Relaxed structures from a DFT study of an interstitial O2 molecule in amorphous In-Ga-Zn oxide (In:Ga:Zn = 3:1:2)

They can include metastable forms and reference structures, such as a clean host or a free molecule. Learned potentials proposed many of the starting structures, and made any amorphous part.

A periodic cell (Ga12In36O98Zn24, charge -2), relaxed in HSE06:
170
Lattice="13.0138 0 0 0 13.0138 0 0 0 13.0138" pbc="T T T"
In 8.527 4.431 0.165
O 3.16 3.383 0.278
In 5.276 4.313 0.388
O 10.817 0.13 0.458
O 7.617 13.011 0.469
O 1.949 8.149 0.714
O 4.654 9.56 0.68
O 4.708 12.62 0.865
Zn 10.648 9.241 1.023
In 1.277 10.049 0.957
O 9.417 10.775 0.964
O 6.915 3.216 1.196
Ga 9.258 12.598 1.244
Zn 12.096 11.885 1.267
O 12.408 5.058 1.382
In 0.954 6.485 1.381
Zn 10.77 6.056 1.456
Zn 2.929 0.01 1.559
O 7.514 8.305 1.649
Ga 12.266 3.238 1.774
O 4.752 7.074 1.767
O 12.339 9.952 1.926
Zn 6.272 12.659 1.969
O 9.112 5.087 2.109
In 2.59 3.305 2.254
O 10.304 7.665 2.296
O 2.319 11.27 2.259
In 5.585 8.904 2.351
O 4.58 4.075 2.488
O 2.353 5.414 2.496
Zn 8.445 10.036 2.458
O 0.711 2.627 2.609
O 6.657 10.825 2.743
O 10.829 2.752 2.779
In 8.235 6.861 2.95
O 12.562 12.833 2.903
O 9.217 0.168 3.006
O 3.032 1.321 2.993
Ga 4.544 5.876 3.117
O 0.188 7.156 3.246
In 6.345 3.253 3.286
O 6.193 0.97 3.431
O 6.408 5.561 3.582
In 11.723 8.637 3.663
O 9.879 9.802 3.695
In 11.021 0.924 3.771
Zn 1.091 1.053 3.791
In 9.718 4.08 3.942
O 4.425 9.41 4.014
In 2.82 10.82 4.224
Zn 12.777 11.491 4.335
O 8.013 3.002 4.409
In 1.591 6.125 4.385
O 7.062 8.407 4.383
O 0.474 9.689 4.515
In 4.341 0.975 4.617
O 3.691 6.504 4.641
In 7.995 0.811 4.684
O 8.896 5.949 4.701
In 6.134 10.718 4.768
O 1.492 12.296 4.932
O 11.347 4.773 5.084
O 4.458 11.973 5.079
O 12.616 1.52 5.166
O 5.031 2.87 5.238
O 1.528 4.243 5.161
Zn 7.088 5.649 5.427
O 7.901 11.669 5.366
O 11.16 11.832 5.354
O 6.531 7.66 5.511
O 9.847 1.522 5.593
In 9.686 10.362 5.619
O 2.573 1.618 5.698
In 4.318 8.153 5.779
Zn 3.168 3.478 5.879
In 12.728 3.453 5.891
O 10.863 8.426 5.851
Ga 1.03 9.109 6.144
In 10.222 6.37 6.245
O 1.221 7.26 6.183
O 2.803 9.714 6.195
Ga 1.689 0.25 6.52
O 6.927 0.832 6.511
O 5.688 9.766 6.615
In 11.254 0.355 6.744
O 6.628 4.633 6.97
In 6.131 2.592 7.124
Ga 7.247 8.496 7.218
Zn 9.613 2.63 7.287
O 8.533 9.898 7.345
O 9.861 4.563 7.411
O 8.351 6.952 7.374
In 4.181 11.003 7.519
In 7.613 12.049 7.497
O 0.147 12.877 7.486
O 3.637 4.207 7.586
Ga 0.543 6.343 7.603
O 4.509 7.259 7.646
O 0.028 9.594 7.56
O 3.008 12.647 7.644
O 0.237 4.509 7.688
O 11.568 2.173 7.812
Zn 5.038 5.461 7.848
O 11.759 6.665 7.762
Zn 11.39 8.596 7.847
O 9.586 12.587 7.804
O 1.49 2.111 8.526
In 8.056 5.131 8.546
O 8.12 2.808 8.634
O 5.871 11.757 8.633
In 0.201 11.263 8.709
O 5.039 1.948 8.768
In 2.035 4.104 8.837
Zn 3.146 1.14 8.889
In 11.277 4.889 8.991
O 1.746 6.322 9.024
O 6.895 8.618 9.043
Zn 3.346 7.602 9.091
Ga 12.795 1.952 9.222
O 3.75 9.7 9.199
O 6.038 5.045 9.596
O 10.676 8.706 9.625
In 8.735 9.308 9.728
Zn 9.96 12.31 9.673
Zn 5.459 0.227 9.923
O 1.793 11.45 9.89
O 11.602 11.367 9.94
O 9.479 5.491 9.966
Zn 5.073 3.374 10.106
O 12.234 3.459 10.211
In 5.6 9.669 10.185
O 10.045 1.109 10.35
Ga 8.44 2.005 10.273
O 8.508 11.224 10.355
O 12.141 6.176 10.541
O 0.647 9.044 10.452
O 3.042 3.506 10.577
Ga 2.357 9.795 10.61
O 3.609 0.608 10.718
O 12.975 0.789 10.666
O 7.113 0.797 10.771
Zn 0.889 7.127 10.805
O 2.934 7.977 10.964
Zn 5.894 6.214 11.083
In 10.299 7.053 11.169
In 11.966 9.879 11.257
O 8.631 8.207 11.506
O 5.678 11.263 11.465
O 5.7 8.08 11.602
In 1.525 12.613 11.554
Zn 7.481 12.075 11.708
In 11.361 1.306 11.885
O 8.527 2.821 11.928
Ga 3.459 1.976 12.021
O 5.289 2.659 11.965
In 12.246 4.667 12.032
Zn 2.633 4.776 11.989
O 4.276 5.749 12.241
O 2.745 10.76 12.231
O 1.063 5.757 12.334
O 11.405 8.395 12.498
O 10.315 5.468 12.644
O 0.101 11.287 12.649
Zn 6.976 1.781 12.705
O 6.961 5.712 12.736
Zn 7.314 7.768 12.78
In 3.895 7.76 12.874
Ga 4.472 11.15 12.858
O 2.212 0.883 12.978
O 12.067 2.84 13.002

A periodic cell (Ga12In36O96Zn24), relaxed in r2SCAN:
168
Lattice="13.0138 0 0 0 13.0138 0 0 0 13.0138" pbc="T T T"
O 12.188 2.829 0.028
In 8.497 4.429 0.263
O 10.775 0.103 0.401
O 3.264 3.346 0.372
In 5.281 4.345 0.412
O 7.599 12.97 0.451
O 1.894 8.136 0.634
O 4.553 9.592 0.55
O 4.652 12.723 0.715
In 1.331 10.061 0.964
Zn 10.688 9.289 1.077
O 6.904 3.152 1.223
In 1.011 6.417 1.336
O 9.52 10.801 1.325
Zn 12.108 11.946 1.254
Ga 9.236 12.641 1.267
O 12.349 5.124 1.389
Zn 10.713 6.16 1.519
Zn 2.901 0.025 1.558
O 7.401 8.307 1.621
O 4.639 7.062 1.71
Ga 12.331 3.303 1.81
Zn 6.165 12.663 1.89
O 12.381 10.006 2.05
O 9.023 5.271 2.161
In 5.454 8.923 2.223
In 2.687 3.282 2.347
O 2.424 11.252 2.255
O 10.338 7.833 2.42
Zn 8.21 10.02 2.391
O 2.349 5.33 2.509
O 4.763 4.24 2.614
O 6.443 10.87 2.647
O 0.748 2.659 2.687
O 10.796 2.831 2.691
O 12.587 12.851 2.876
O 9.2 0.239 3.004
O 3.121 1.295 3.016
Ga 4.65 6.026 3.212
O 0.324 7.077 3.21
In 8.305 7.171 3.172
In 6.269 2.975 3.284
O 6.161 0.827 3.468
In 12.024 8.557 3.629
In 11.031 1.006 3.663
Zn 1.127 1.052 3.818
In 9.665 4.114 3.903
O 6.319 6.52 3.997
O 4.485 9.29 4.031
O 8.148 9.184 4.203
In 2.837 10.71 4.236
Zn 12.793 11.451 4.275
O 7.963 3 4.382
In 1.586 5.981 4.404
O 0.699 9.681 4.506
In 4.329 0.807 4.726
In 8.012 0.768 4.731
O 3.639 6.401 4.714
In 6.301 10.572 4.729
O 8.929 5.93 4.751
O 1.523 12.248 4.899
O 11.403 4.741 5.044
O 12.579 1.445 5.118
O 4.999 2.748 5.245
O 11.074 11.605 5.201
O 4.535 11.79 5.248
O 1.491 4.181 5.337
O 10.861 8.386 5.378
O 7.964 11.665 5.417
In 9.589 10.127 5.542
O 9.846 1.557 5.554
Zn 7.146 5.8 5.588
O 2.515 1.558 5.657
In 4.289 8.035 5.794
Zn 3.168 3.388 5.906
In 12.664 3.349 5.988
In 10.418 6.38 6.127
O 1.218 7.23 6.168
Ga 1.07 9.083 6.194
O 2.869 9.635 6.254
Ga 1.658 0.191 6.511
O 5.853 9.393 6.473
In 11.2 0.26 6.587
O 6.919 0.778 6.55
O 6.593 4.562 6.948
O 7.97 6.912 7.088
In 6.113 2.539 7.155
Zn 9.642 2.658 7.289
O 9.858 4.655 7.391
Ga 7.266 8.564 7.381
In 4.173 10.99 7.429
O 0.07 12.849 7.388
O 13.005 9.654 7.515
O 8.621 9.88 7.461
O 3.642 4.095 7.622
Ga 0.575 6.258 7.56
In 7.686 12.028 7.56
O 11.568 2.163 7.71
O 11.8 6.777 7.75
O 4.535 7.189 7.678
O 2.975 12.636 7.654
O 0.137 4.482 7.784
Zn 5.015 5.38 7.846
O 9.635 12.654 7.82
O 1.429 2.074 8.52
In 8.004 5.123 8.519
O 8.147 2.842 8.624
Zn 12.03 8.473 8.645
O 5.862 11.614 8.567
In 0.073 11.34 8.716
O 5.011 1.848 8.794
Zn 3.097 1.11 8.924
In 2.023 4.051 8.873
In 11.222 4.959 9.026
O 1.754 6.269 9.009
Zn 3.352 7.557 9.085
O 3.726 9.672 9.148
Ga 12.71 1.962 9.202
O 6.984 8.573 9.193
O 6.019 4.973 9.59
Zn 9.99 12.384 9.691
O 1.709 11.434 9.849
Zn 5.433 0.133 9.912
O 9.402 5.685 9.913
O 10.689 8.678 9.913
In 8.788 9.392 9.856
O 11.511 11.289 9.997
Zn 5.07 3.298 10.116
O 12.066 3.417 10.245
In 5.575 9.669 10.165
O 10.044 1.168 10.328
Ga 8.429 2.044 10.279
O 0.512 8.976 10.262
O 8.433 11.347 10.25
Ga 2.284 9.783 10.503
O 12.907 0.744 10.61
O 3.024 3.392 10.614
O 12.108 6.2 10.572
O 7.084 0.83 10.731
O 3.569 0.534 10.75
Zn 0.914 7.061 10.814
O 2.814 7.975 10.914
Zn 5.851 6.175 11.038
In 10.239 7.074 11.321
In 11.989 9.875 11.398
O 5.636 11.331 11.382
In 1.518 12.643 11.515
O 5.644 8.038 11.564
O 8.664 8.382 11.72
Zn 7.452 12.127 11.675
In 11.341 1.389 11.885
O 5.3 2.639 11.972
O 8.545 2.829 11.962
Zn 2.631 4.659 12.017
Ga 3.498 1.909 12.081
In 12.209 4.662 12.061
O 4.231 5.716 12.182
O 2.669 10.759 12.153
O 1.081 5.68 12.308
Zn 6.966 1.778 12.688
O 10.279 5.466 12.704
O 6.924 5.687 12.712
O 11.506 8.342 12.665
O 0.084 11.272 12.684
In 3.833 7.731 12.794
Zn 7.244 7.722 12.778
Ga 4.397 11.208 12.757
O 2.144 0.902 13.001
